Relaxed structures from a DFT study of these cases:
- the reaction O-H* + HfI4 → O-HfI3* + HI at a full inhibitor layer of (dimethylamino)trimethylsilane (bound by SiMe3(NMe2) + H* → SiC3H9* + C2H7N; 2.8 per nm²), less one molecule per cell, on amorphous SiO2 with 4.1 OH per nm²
- HfI4 adsorbed on a full inhibitor layer of (dimethylamino)trimethylsilane (bound by SiMe3(NMe2) + H* → SiC3H9* + C2H7N; 2.8 per nm²), less one molecule per cell, on amorphous SiO2 with 4.1 OH per nm²
- the reaction O-[C3H9Si]* + HfI4 → O-HfI3* + [C3H9Si]I at a full inhibitor layer of (dimethylamino)trimethylsilane (bound by SiMe3(NMe2) + H* → SiC3H9* + C2H7N; 2.8 per nm²), less one molecule per cell, on amorphous SiO2 with 4.1 OH per nm²
- the reaction O-H* + HfI4 → O-HfI3* + HI at a full inhibitor layer of (dimethylamino)trimethylsilane (bound by SiMe3(NMe2) + H* → SiC3H9* + C2H7N; 2.8 per nm²) on amorphous SiO2 with 4.1 OH per nm²
- HfI4 adsorbed on a full inhibitor layer of (dimethylamino)trimethylsilane (bound by SiMe3(NMe2) + H* → SiC3H9* + C2H7N; 2.8 per nm²) on amorphous SiO2 with 4.1 OH per nm²
- the reaction O-[C3H9Si]* + HfI4 → O-HfI3* + [C3H9Si]I at a full inhibitor layer of (dimethylamino)trimethylsilane (bound by SiMe3(NMe2) + H* → SiC3H9* + C2H7N; 2.8 per nm²) on amorphous SiO2 with 4.1 OH per nm²

They can include metastable forms and reference structures, such as a clean host or a free molecule. Learned potentials proposed many of the starting structures, and made any amorphous part.

A slab (C12H44O60Si33), relaxed in r2SCAN+rVV10 with the first 34 atoms held:
149
Lattice="12.0481 0 0 -0.1842 12.0409 0 0 0 27.5" pbc="T T F"
H 6.495 8.504 6
H 1.397 2.37 6.221
H 5.891 4.253 6.189
H 11.44 11.547 6.235
O 0.269 11.591 6.618
O 0.771 2.226 6.933
O 8.161 3.645 7.092
H 10.633 4.226 7.212
Si 6.606 3.958 7.436
Si 6.571 8.685 7.449
Si 0.771 0.764 7.654
O 7.192 10.182 7.743
H 2.94 4.14 7.884
Si 9.444 3.98 8.027
O 5.941 2.668 8.148
O 7.549 7.546 8.092
O 5.076 8.57 8.086
O 2.237 0.405 8.21
O 6.488 5.182 8.481
O 9.145 0.083 8.704
O 11.695 0.874 8.784
O 9.067 5.368 8.81
O 3.884 10.753 8.875
O 9.703 2.679 8.951
Si 7.654 6.183 8.968
Si 7.948 10.878 9
Si 3.326 0.06 9.347
Si 10.2 1.178 9.301
Si 4.285 9.267 9.312
O 8.806 9.659 9.647
O 2.968 8.441 9.835
O 6.863 11.426 10.101
O 5.329 9.28 10.562
O 2.308 11.819 10.685
Si 3.008 4.308 9.33
O 3.014 5.902 9.478
O 4.469 1.164 9.661
Si 5.355 2.517 9.656
O 4.37 3.742 9.989
O 1.786 3.622 10.149
O 7.355 6.453 10.532
Si 2.849 7.03 10.592
O 6.552 2.638 10.747
O 10.353 1.097 10.907
Si 9.203 9.502 11.213
O 1.406 6.783 11.309
O 10.676 10.09 11.438
O 11.76 3.268 11.607
O 4.13 7.046 11.601
O 9.058 3.187 11.746
Si 1.334 3.337 11.68
O 9.052 7.99 11.737
Si 7.107 11.499 11.711
Si 10.462 2.36 11.918
Si 5.004 8.395 11.926
Si 7.605 2.47 11.961
Si 7.731 7.073 11.976
Si 2.01 0.326 12.121
O 7.931 0.891 12.06
O 8.169 10.368 12.092
O 2.03 1.958 12.206
O 0.297 11.94 12.347
O 6.439 7.926 12.516
O 1.762 4.589 12.653
Si 11.383 10.715 12.748
O 5.863 11.31 12.728
Si 1.205 6.122 12.788
O 4.035 9.266 12.888
O 8.13 5.95 13.05
O 2.746 11.639 13.235
O 0.267 9.488 13.254
O 7.042 2.898 13.415
O 10.666 1.893 13.451
O 11.785 6.02 13.489
O 1.918 7.262 13.721
O 10.274 11.331 13.773
Si 3.381 10.315 13.934
H 10.031 3.77 14.173
Si 1.12 8.585 14.287
Si 5.914 11.4 14.375
Si 10.15 0.739 14.486
Si 8.661 5.59 14.541
H 4.144 3.008 14.588
O 9.285 4.096 14.683
O 6.082 0.909 14.794
O 8.627 1.174 14.839
Si 7.249 2.033 14.794
H 4.76 4.656 14.787
O 2.274 9.557 14.851
O 4.523 10.804 14.945
Si 11.398 6.535 15.015
O 9.797 6.667 14.997
O 7.137 10.575 14.982
H 1.574 1.671 15.122
C 4.298 3.814 15.31
O 0.014 8.005 15.311
O 7.439 5.644 15.587
H 9.532 8.978 15.579
H 3.313 4.131 15.657
O 10.94 0.734 15.862
H 0.851 3.091 15.89
H 7.291 4.765 15.971
C 1.298 2.112 16.085
O 6.912 2.957 16.085
H 6.458 7.76 16.11
O -0.036 5.578 16.162
H 2.927 6.404 16.262
C 9.278 9.522 16.488
Si 7.488 9.986 16.504
H 9.914 10.407 16.539
H 1.286 10.987 16.468
H 2.223 2.257 16.64
Si 5.377 3.279 16.729
C 6.351 8.557 16.848
H 5.311 8.892 16.847
Si 0.111 0.967 16.941
H 2.311 7.938 16.881
H 4.498 0.954 16.987
C 2.424 6.877 17.108
H 9.519 8.878 17.337
C 0.75 11.388 17.329
H 7.892 0.217 17.493
H 5.825 5.614 17.502
Si 0.801 6.062 17.542
C 4.729 1.794 17.643
H 0.026 10.638 17.657
H 6.565 8.122 17.828
C 7.191 11.332 17.759
H 6.128 11.549 17.863
C 5.598 4.653 17.965
H 3.099 6.805 17.965
H 11.609 8.16 17.968
H 1.81 3.85 18.083
H 1.479 11.52 18.133
H 3.822 2.069 18.189
H 10.771 2.53 18.269
H 5.461 1.466 18.385
C 11.322 1.609 18.473
H 4.669 4.766 18.53
C 11.77 7.228 18.511
C 1.162 4.569 18.585
H 6.39 4.419 18.68
H 10.795 6.784 18.726
H 7.559 11.015 18.739
H 10.598 0.859 18.804
H 0.254 4.052 18.891
H 12.016 1.79 19.295
H 1.676 4.904 19.49
H 0.193 7.474 19.466

A slab (C12H44HfI4O60Si33), relaxed in r2SCAN+rVV10 with the first 34 atoms held:
154
Lattice="12.0481 0 0 -0.1842 12.0409 0 0 0 32.5" pbc="T T F"
H 6.495 8.504 6
H 1.397 2.37 6.221
H 5.891 4.253 6.189
H 11.44 11.547 6.236
O 0.269 11.591 6.618
O 0.771 2.226 6.933
O 8.161 3.645 7.092
H 10.633 4.226 7.212
Si 6.606 3.958 7.436
Si 6.571 8.685 7.449
Si 0.771 0.764 7.654
O 7.192 10.182 7.744
H 2.94 4.14 7.884
Si 9.444 3.98 8.027
O 5.941 2.668 8.148
O 7.549 7.546 8.092
O 5.076 8.57 8.086
O 2.237 0.405 8.21
O 6.488 5.182 8.481
O 9.145 0.083 8.704
O 11.695 0.874 8.784
O 9.067 5.368 8.81
O 3.884 10.753 8.875
O 9.703 2.679 8.951
Si 7.654 6.183 8.968
Si 7.948 10.878 9.001
Si 3.326 0.06 9.347
Si 10.2 1.178 9.301
Si 4.285 9.267 9.312
O 8.806 9.659 9.647
O 2.968 8.441 9.835
O 6.863 11.426 10.101
O 5.329 9.28 10.562
O 2.308 11.819 10.685
Si 3.013 4.317 9.327
O 3.011 5.904 9.523
O 4.476 1.162 9.665
Si 5.366 2.516 9.673
O 4.368 3.738 9.993
O 1.765 3.631 10.1
O 7.329 6.436 10.537
Si 2.819 7.049 10.618
O 6.531 2.641 10.823
O 10.336 1.081 10.897
Si 9.191 9.46 11.211
O 1.363 6.837 11.32
O 10.676 10.005 11.419
O 11.703 3.312 11.527
Si 1.268 3.368 11.616
O 4.082 7.082 11.65
O 9.012 7.952 11.74
Si 7.116 11.469 11.718
O 9.072 3.166 11.802
Si 10.485 2.329 11.913
Si 4.96 8.437 11.94
O 7.955 0.855 12.039
Si 7.622 2.424 12.011
Si 7.669 7.07 11.988
Si 1.942 0.351 12.077
O 1.919 1.977 12.142
O 8.185 10.345 12.099
O 0.238 11.927 12.204
O 6.397 7.959 12.514
O 1.699 4.623 12.589
Si 11.445 10.647 12.679
Si 1.144 6.153 12.789
O 5.908 11.282 12.775
H 3.846 3.412 12.926
O 3.996 9.348 12.871
O 7.982 5.973 13.121
O 0.437 9.473 13.071
O 2.641 11.701 13.237
O 10.778 1.807 13.397
O 7.236 2.793 13.54
O 11.74 6.052 13.514
H 4.174 1.781 13.566
H 9.386 3.842 13.648
C 4.199 2.845 13.788
O 1.901 7.244 13.752
O 10.432 11.215 13.818
Si 3.316 10.392 13.918
H 5.226 3.148 13.955
Si 1.128 8.609 14.247
Si 5.926 11.33 14.429
Si 10.38 0.664 14.481
O 9.365 4.205 14.542
H 0.861 3.474 14.61
Si 8.604 5.631 14.59
O 8.84 0.984 14.845
O 6.298 0.802 14.897
Si 7.493 1.876 14.891
H 3.35 5.796 14.879
H 5.759 7.544 14.915
O 2.254 9.589 14.85
O 4.436 10.94 14.911
Si 11.326 6.627 15.018
O 9.716 6.744 15.007
O 6.957 10.316 15.122
H 1.314 1.867 15.18
O -0.1 8.138 15.18
Si 3.243 3.37 15.275
C 1.449 2.936 15.354
C 3.745 5.107 15.628
H 4.835 5.161 15.573
O 7.438 5.561 15.724
H 4.452 8.454 15.67
O 11.305 0.783 15.774
C 5.438 8.02 15.843
H 7.165 6.39 16.132
O 7.335 2.745 16.225
O 11.955 5.807 16.25
H 1.02 3.169 16.328
H 8.932 8.493 16.286
H 2.53 7.346 16.408
Si 6.603 9.342 16.447
H 3.444 5.45 16.614
H 5.289 7.247 16.6
H 11.728 9.929 16.74
H 1.138 10.906 16.951
C 8.208 8.655 17.084
H 8.875 11.415 17.148
Si 11.369 0.23 17.345
I 4.148 2.091 17.285
C 2.019 7.541 17.349
C 0.136 10.713 17.346
H 1.706 8.584 17.35
H 4.797 10.695 17.491
H 8.071 7.708 17.617
Si 0.576 6.4 17.688
H 8.647 9.346 17.804
C 5.78 10.327 17.788
C 9.427 12.008 17.88
H 9.112 0.935 17.966
Hf 6.922 3.411 17.984
H 10.903 8.155 17.98
H 2.766 7.419 18.14
H 6.388 11.183 18.091
H 1.232 1.548 18.211
H 11.777 2.482 18.226
H 1.916 4.35 18.185
C 0.159 1.497 18.399
H 0.249 10.329 18.362
I 9.423 4.23 18.568
C 11.363 7.402 18.623
C 1.188 4.974 18.707
H 5.652 9.695 18.672
I 5.566 5.6 18.945
H 9.351 11.518 18.853
H 0.391 4.33 19.076
H 10.567 6.812 19.073
H 11.88 7.936 19.427
H 0.018 1.26 19.457
H 1.701 5.39 19.58
I 6.747 1.593 19.995

A slab (C9H35HfI3O60Si32), relaxed in r2SCAN+rVV10 with the first 34 atoms held:
140
Lattice="12.0481 0 0 -0.1842 12.0409 0 0 0 32.5" pbc="T T F"
H 6.495 8.504 6
H 1.397 2.37 6.221
H 5.891 4.253 6.189
H 11.44 11.547 6.236
O 0.269 11.591 6.618
O 0.771 2.226 6.933
O 8.161 3.645 7.092
H 10.633 4.226 7.212
Si 6.606 3.958 7.436
Si 6.571 8.685 7.449
Si 0.771 0.764 7.654
O 7.192 10.182 7.744
H 2.94 4.14 7.884
Si 9.444 3.98 8.027
O 5.941 2.668 8.148
O 7.549 7.546 8.092
O 5.076 8.57 8.086
O 2.237 0.405 8.21
O 6.488 5.182 8.481
O 9.145 0.083 8.704
O 11.695 0.874 8.784
O 9.067 5.368 8.81
O 3.884 10.753 8.875
O 9.703 2.679 8.951
Si 7.654 6.183 8.968
Si 7.948 10.878 9.001
Si 3.326 0.06 9.347
Si 10.2 1.178 9.301
Si 4.285 9.267 9.312
O 8.806 9.659 9.647
O 2.968 8.441 9.835
O 6.863 11.426 10.101
O 5.329 9.28 10.562
O 2.308 11.819 10.685
Si 3.015 4.31 9.334
O 3.014 5.903 9.494
O 4.475 1.164 9.664
Si 5.364 2.517 9.661
O 4.381 3.745 9.99
O 1.796 3.623 10.153
O 7.342 6.444 10.54
Si 2.84 7.036 10.603
O 6.572 2.652 10.753
O 10.347 1.078 10.899
Si 9.201 9.483 11.213
O 1.403 6.802 11.329
O 10.689 10.028 11.421
O 11.763 3.251 11.587
O 4.117 7.061 11.617
Si 1.332 3.339 11.682
O 9.023 7.972 11.749
Si 7.112 11.486 11.71
O 9.1 3.162 11.832
Si 10.512 2.304 11.941
Si 4.97 8.421 11.933
O 7.961 0.872 12.014
Si 7.624 2.439 11.963
Si 7.674 7.098 11.98
Si 1.998 0.331 12.113
O 8.177 10.358 12.094
O 2.021 1.96 12.205
O 0.287 11.918 12.28
O 6.409 7.972 12.521
O 1.731 4.596 12.655
Si 11.443 10.65 12.705
O 5.878 11.339 12.743
Si 1.191 6.131 12.804
O 4.008 9.303 12.883
O 7.979 6.001 13.127
O 0.393 9.453 13.142
O 2.713 11.657 13.247
O 10.757 1.776 13.433
O 7.108 2.835 13.443
O 11.753 6.076 13.473
H 9.343 3.83 13.575
O 1.927 7.232 13.767
O 10.37 11.207 13.793
Si 3.357 10.343 13.946
Si 1.145 8.585 14.281
Si 5.913 11.404 14.393
Si 10.258 0.632 14.476
O 9.356 4.196 14.472
Si 8.673 5.648 14.536
O 8.706 1.011 14.744
Si 7.378 1.929 14.792
O 6.143 0.899 14.87
O 2.276 9.565 14.873
O 4.502 10.844 14.939
Si 11.388 6.589 15.002
O 9.77 6.732 15.019
O 7.095 10.514 14.999
I 4.281 4.864 15.237
O -0.039 8.082 15.257
H 1.83 1.476 15.377
O 7.565 5.679 15.787
H 6.071 7.857 15.775
O 11.019 0.663 15.86
H 0.988 2.933 15.926
O 7.328 2.887 16.085
O -0.056 5.658 16.16
H 9.321 8.713 16.18
C 1.41 1.98 16.255
H 7.752 6.393 16.419
H 2.637 7.116 16.552
Si 7.185 9.931 16.565
C 5.989 8.504 16.653
H 4.965 8.885 16.667
H 1.212 10.835 16.675
H 9.588 10.353 16.759
H 2.242 2.192 16.929
C 8.952 9.47 16.872
Si 0.119 0.891 17.027
Hf 6.251 4.179 16.967
H 1.666 8.369 17.347
C 2.016 7.338 17.422
C 0.633 11.271 17.491
Si 0.619 6.119 17.641
H 6.123 7.898 17.55
H 5.652 11.613 17.56
H 7.515 0.106 17.669
C 6.675 11.276 17.744
H -0.157 10.566 17.764
H 2.167 4.231 17.939
H 9.073 9.096 17.892
H 10.916 7.786 18.118
H 10.737 2.536 18.216
H 2.67 7.275 18.298
H 1.303 11.365 18.35
C 11.248 1.606 18.478
H 0.553 3.798 18.512
C 1.284 4.602 18.46
I 4.836 2.543 18.613
C 11.316 6.912 18.639
H 10.485 0.891 18.798
H 10.489 6.227 18.836
H 6.72 10.919 18.776
I 7.401 5.607 19.054
H 11.899 1.798 19.333
H 1.589 4.85 19.481
H 11.704 7.257 19.601

A slab (C9H36HfI4O60Si32), relaxed in r2SCAN+rVV10 with the first 34 atoms held:
142
Lattice="12.0481 0 0 -0.1842 12.0409 0 0 0 30" pbc="T T F"
H 6.495 8.504 6
H 1.397 2.37 6.221
H 5.891 4.253 6.189
H 11.44 11.547 6.235
O 0.269 11.591 6.618
O 0.771 2.226 6.933
O 8.161 3.645 7.092
H 10.633 4.226 7.212
Si 6.606 3.958 7.436
Si 6.571 8.685 7.449
Si 0.771 0.764 7.654
O 7.192 10.182 7.744
H 2.94 4.14 7.884
Si 9.444 3.98 8.027
O 5.941 2.668 8.148
O 7.549 7.546 8.092
O 5.076 8.57 8.086
O 2.237 0.405 8.21
O 6.488 5.182 8.481
O 9.145 0.083 8.704
O 11.695 0.874 8.784
O 9.067 5.368 8.81
O 3.884 10.753 8.875
O 9.703 2.679 8.951
Si 7.654 6.183 8.968
Si 7.948 10.878 9.001
Si 3.326 0.06 9.346
Si 10.2 1.178 9.301
Si 4.285 9.267 9.312
O 8.806 9.659 9.647
O 2.968 8.441 9.835
O 6.863 11.426 10.101
O 5.329 9.28 10.562
O 2.308 11.819 10.685
Si 3.014 4.31 9.333
O 3.011 5.903 9.487
O 4.468 1.166 9.661
Si 5.359 2.518 9.661
O 4.381 3.75 9.986
O 1.803 3.62 10.161
O 7.292 6.458 10.514
Si 2.842 7.033 10.598
O 6.538 2.633 10.776
O 10.356 1.1 10.904
Si 9.224 9.476 11.203
O 1.402 6.794 11.324
O 10.716 10.003 11.448
O 11.748 3.296 11.568
O 4.121 7.057 11.61
O 9.059 3.189 11.707
Si 1.316 3.341 11.682
O 9.019 7.96 11.704
Si 7.129 11.472 11.717
Si 10.465 2.379 11.906
Si 7.676 7.081 11.941
Si 4.973 8.42 11.931
Si 7.626 2.459 11.962
Si 2.008 0.315 12.128
O 7.923 0.874 12.066
O 8.221 10.365 12.083
O 1.982 1.948 12.211
O 0.32 11.853 12.353
O 6.413 7.959 12.531
O 1.726 4.596 12.665
Si 1.201 6.137 12.805
Si 11.398 10.644 12.769
O 5.933 11.205 12.777
O 3.999 9.277 12.895
O 8.007 5.943 13.031
O 2.769 11.662 13.246
O 0.224 9.406 13.342
O 10.694 1.872 13.409
O 7.168 2.871 13.457
O 11.761 6.066 13.493
O 1.922 7.265 13.737
O 10.285 11.285 13.766
Si 3.376 10.335 13.96
H 4.609 3.195 14.364
Si 1.151 8.566 14.367
Si 5.965 11.319 14.425
Si 10.268 0.715 14.46
H 5.21 4.845 14.566
Si 8.351 6.117 14.612
O 9.677 7.067 14.717
O 6.169 0.847 14.782
Si 7.348 1.939 14.793
O 8.751 1.13 14.884
Si 11.215 6.684 14.898
H 6.56 7.411 14.869
O 2.269 9.59 14.889
H 0.473 3.378 15.033
O 4.54 10.781 14.96
C 4.692 4.025 15.071
O 7.135 10.496 15.137
H 1.794 2.247 15.333
H 3.679 4.357 15.3
O 8.838 4.762 15.346
O 7.081 6.769 15.362
O 0.062 7.938 15.416
O 11.228 0.71 15.732
H 8.173 4.149 15.736
C 1.02 2.85 15.818
O 7.1 2.902 16.071
O 11.392 5.655 16.208
H 9.516 8.956 16.197
H 10.591 5.098 16.322
H 1.523 3.599 16.434
H 9.972 10.637 16.501
Si 5.575 3.464 16.613
H 4.407 1.26 16.764
Si 11.945 1.749 16.814
C 9.319 9.825 16.824
Si 7.536 10.307 16.769
H 9.871 3.112 16.936
I 2.645 6.435 17.071
H 6.557 8.047 17.188
H 8.111 0.676 17.346
H 5.344 9.329 17.343
C 4.583 2.115 17.42
H 6.398 5.663 17.433
H 1.615 0.116 17.526
C 6.387 9.064 17.535
H 6.435 0.202 17.647
H 3.609 2.545 17.675
C 10.548 2.643 17.655
C 7.287 11.906 17.691
H 9.598 9.566 17.848
C 5.997 4.75 17.874
C 0.858 0.728 18.023
H 9.949 1.927 18.225
Hf 0.122 6.522 18.204
H 5.033 1.763 18.35
H 10.883 3.403 18.363
H 5.117 5.016 18.462
H 0.195 0.059 18.576
H 6.747 4.344 18.559
H 6.531 9.069 18.62
H 1.367 1.368 18.749
I 9.436 6.461 18.68
H 7.521 11.725 18.745
I 0.469 8.992 19.197
I 0.777 4.838 20.196

A slab (C9H36HfI4O60Si32), relaxed in r2SCAN+rVV10 with the first 34 atoms held:
142
Lattice="12.0481 0 0 -0.1842 12.0409 0 0 0 30" pbc="T T F"
H 6.495 8.504 6
H 1.397 2.37 6.221
H 5.891 4.253 6.189
H 11.44 11.547 6.235
O 0.269 11.591 6.618
O 0.771 2.226 6.933
O 8.161 3.645 7.092
H 10.633 4.226 7.212
Si 6.606 3.958 7.436
Si 6.571 8.685 7.449
Si 0.771 0.764 7.654
O 7.192 10.182 7.744
H 2.94 4.14 7.884
Si 9.444 3.98 8.027
O 5.941 2.668 8.148
O 7.549 7.546 8.092
O 5.076 8.57 8.086
O 2.237 0.405 8.21
O 6.488 5.182 8.481
O 9.145 0.083 8.704
O 11.695 0.874 8.784
O 9.067 5.368 8.81
O 3.884 10.753 8.875
O 9.703 2.679 8.951
Si 7.654 6.183 8.968
Si 7.948 10.878 9.001
Si 3.326 0.06 9.346
Si 10.2 1.178 9.301
Si 4.285 9.267 9.312
O 8.806 9.659 9.647
O 2.968 8.441 9.835
O 6.863 11.426 10.101
O 5.329 9.28 10.562
O 2.308 11.819 10.685
Si 3.015 4.31 9.332
O 3.012 5.905 9.481
O 4.47 1.166 9.664
Si 5.362 2.519 9.662
O 4.381 3.75 9.987
O 1.803 3.623 10.162
O 7.284 6.461 10.511
Si 2.836 7.03 10.597
O 6.546 2.642 10.772
O 10.349 1.097 10.906
Si 9.217 9.48 11.207
O 1.396 6.773 11.317
O 10.702 10.019 11.462
O 11.752 3.277 11.568
O 4.121 7.053 11.605
O 9.067 3.182 11.745
Si 1.319 3.335 11.682
O 9.014 7.961 11.703
Si 7.124 11.478 11.717
Si 10.472 2.362 11.925
Si 7.67 7.084 11.936
Si 4.971 8.416 11.925
Si 7.624 2.463 11.969
Si 2.008 0.318 12.125
O 7.92 0.878 12.062
O 8.211 10.367 12.091
O 2.001 1.95 12.215
O 0.309 11.884 12.334
O 6.411 7.963 12.529
O 1.719 4.583 12.676
Si 1.19 6.124 12.805
Si 11.413 10.659 12.767
O 5.925 11.224 12.776
O 4.006 9.282 12.883
O 7.982 5.938 13.024
O 0.289 9.434 13.286
O 2.75 11.649 13.25
O 10.728 1.856 13.428
O 7.137 2.872 13.457
O 11.759 6.062 13.507
O 1.934 7.248 13.721
O 10.335 11.284 13.818
Si 3.377 10.325 13.955
Si 1.162 8.557 14.33
Si 5.96 11.326 14.423
Si 10.267 0.723 14.493
H 4.544 2.988 14.486
H 4.962 4.7 14.65
Si 8.332 6.149 14.597
O 9.659 7.094 14.669
O 6.161 0.848 14.807
O 8.732 1.125 14.841
Si 7.338 1.947 14.796
H 6.557 7.461 14.84
Si 11.197 6.716 14.901
O 2.297 9.545 14.88
O 4.535 10.787 14.954
O 7.128 10.485 15.124
C 4.571 3.829 15.183
O 8.812 4.807 15.36
O 7.074 6.829 15.351
O 0.045 7.978 15.359
H 3.542 4.051 15.471
O 11.112 0.769 15.835
H 1.173 2.95 15.806
H 8.171 4.179 15.766
H 2.139 0.039 15.895
O 7.11 2.909 16.079
H 9.819 9.763 16.144
H 10.412 5.143 16.217
O 11.251 5.67 16.206
Si 5.588 3.401 16.686
C 0.767 2.771 16.806
H 9.025 8.307 16.76
Si 7.469 10.239 16.76
H 1.092 10.847 16.83
C 1.414 11.89 16.825
H 11.938 3.416 16.929
C 9.107 9.386 16.882
Si 0.175 1.016 17.032
H 4.568 1.144 17.001
I 2.482 6.3 17.032
H 5.939 8.288 17.031
H 8.636 0.42 17.323
H 6.385 5.661 17.362
H 6.881 0.444 17.52
H 1.53 3.031 17.541
C 6.082 9.255 17.516
H 5.137 9.801 17.474
C 4.77 2.018 17.622
C 7.591 11.874 17.644
H 2.123 12.017 17.647
C 5.945 4.791 17.852
H 9.523 9.574 17.874
H 3.812 2.395 17.995
H 5.022 5.109 18.34
Hf 0.14 5.653 18.317
H 5.35 1.708 18.493
H 6.63 4.451 18.63
H 6.305 9.057 18.568
C 11.392 0.742 18.665
H 7.705 11.678 18.714
H 10.49 1.346 18.773
I 9.743 4.417 18.809
H 10.932 11.731 18.776
I 11.714 8.045 19.401
H 0.015 1.001 19.487
I 1.383 4.339 20.343

A slab (C9H36O60Si32), relaxed in r2SCAN+rVV10 with the first 34 atoms held:
137
Lattice="12.0481 0 0 -0.1842 12.0409 0 0 0 27.5" pbc="T T F"
H 6.495 8.504 6
H 1.397 2.37 6.221
H 5.891 4.253 6.189
H 11.44 11.547 6.235
O 0.269 11.591 6.618
O 0.771 2.226 6.933
O 8.161 3.645 7.092
H 10.633 4.226 7.212
Si 6.606 3.958 7.436
Si 6.571 8.685 7.449
Si 0.771 0.764 7.654
O 7.192 10.182 7.743
H 2.94 4.14 7.884
Si 9.444 3.98 8.027
O 5.941 2.668 8.148
O 7.549 7.546 8.092
O 5.076 8.57 8.086
O 2.237 0.405 8.21
O 6.488 5.182 8.481
O 9.145 0.083 8.704
O 11.695 0.874 8.784
O 9.067 5.368 8.81
O 3.884 10.753 8.875
O 9.703 2.679 8.951
Si 7.654 6.183 8.968
Si 7.948 10.878 9
Si 3.326 0.06 9.347
Si 10.2 1.178 9.301
Si 4.285 9.267 9.312
O 8.806 9.659 9.647
O 2.968 8.441 9.835
O 6.863 11.426 10.101
O 5.329 9.28 10.562
O 2.308 11.819 10.685
Si 3.013 4.303 9.329
O 3.031 5.898 9.463
O 4.471 1.162 9.661
Si 5.357 2.515 9.658
O 4.376 3.742 9.99
O 1.798 3.613 10.153
O 7.289 6.451 10.516
Si 2.857 7.023 10.578
O 6.542 2.634 10.764
O 10.34 1.096 10.906
Si 9.219 9.474 11.207
O 1.414 6.784 11.28
O 10.706 10.002 11.477
O 11.741 3.275 11.563
O 4.138 7.042 11.588
O 9.047 3.183 11.738
Si 1.309 3.329 11.675
O 9.011 7.958 11.7
Si 7.121 11.471 11.718
Si 10.455 2.369 11.916
Si 7.672 7.079 11.942
Si 4.972 8.41 11.922
Si 7.608 2.459 11.965
Si 1.998 0.299 12.131
O 7.904 0.875 12.075
O 8.213 10.366 12.086
O 1.974 1.933 12.209
O 0.311 11.837 12.365
O 6.413 7.966 12.529
O 1.718 4.587 12.647
Si 1.188 6.134 12.757
Si 11.389 10.631 12.802
O 5.926 11.203 12.782
O 3.993 9.261 12.882
O 7.986 5.954 13.048
O 2.748 11.632 13.254
O 10.689 1.864 13.421
O 7.098 2.872 13.447
O 11.734 6.132 13.366
O 0.209 9.394 13.382
O 1.951 7.224 13.708
O 10.284 11.29 13.806
Si 3.357 10.297 13.957
Si 1.142 8.499 14.362
Si 5.941 11.316 14.427
Si 10.226 0.726 14.476
H 4.285 3.498 14.578
Si 8.35 6.175 14.622
H 5.237 4.983 14.698
O 9.707 7.059 14.713
O 6.114 0.844 14.798
Si 7.287 1.945 14.782
H 6.636 7.574 14.82
O 8.696 1.146 14.855
Si 11.239 6.576 14.879
O 2.273 9.523 14.887
H 0.637 3.242 15.03
O 4.526 10.748 14.956
O 7.127 10.518 15.151
H 1.894 2.025 15.312
C 4.635 4.272 15.267
O 7.11 6.925 15.35
O 8.723 4.811 15.399
O 0.125 7.808 15.414
H 3.753 4.804 15.634
H 8.043 4.179 15.712
O 11.111 0.753 15.802
C 1.162 2.674 15.801
O 11.391 5.373 15.941
H 10.586 4.841 16.02
O 7.037 2.912 16.06
H 9.325 8.682 16.3
H 1.705 3.398 16.411
H 9.973 10.314 16.464
Si 5.592 3.546 16.688
H 4.403 1.37 16.837
Si -0.022 1.676 16.831
Si 7.524 10.309 16.775
C 9.235 9.612 16.859
H 10.044 3.126 17.191
H 6.268 8.192 17.166
H 8.45 0.586 17.348
H 1.387 11.9 17.348
H 5.239 9.612 17.407
C 4.615 2.198 17.517
H 6.692 5.63 17.453
H 6.706 0.407 17.572
C 6.242 9.207 17.559
C 7.482 11.943 17.675
H 3.657 2.607 17.847
C 10.844 2.728 17.821
C 0.892 0.488 17.929
C 6.132 4.821 17.922
H 9.499 9.408 17.901
H 11.345 3.573 18.298
H 5.125 1.804 18.398
H 5.262 5.266 18.412
H 0.013 11.872 18.458
H 10.364 2.132 18.602
H 6.417 9.153 18.637
H 1.488 1.015 18.678
H 6.756 4.37 18.698
H 7.634 11.749 18.741
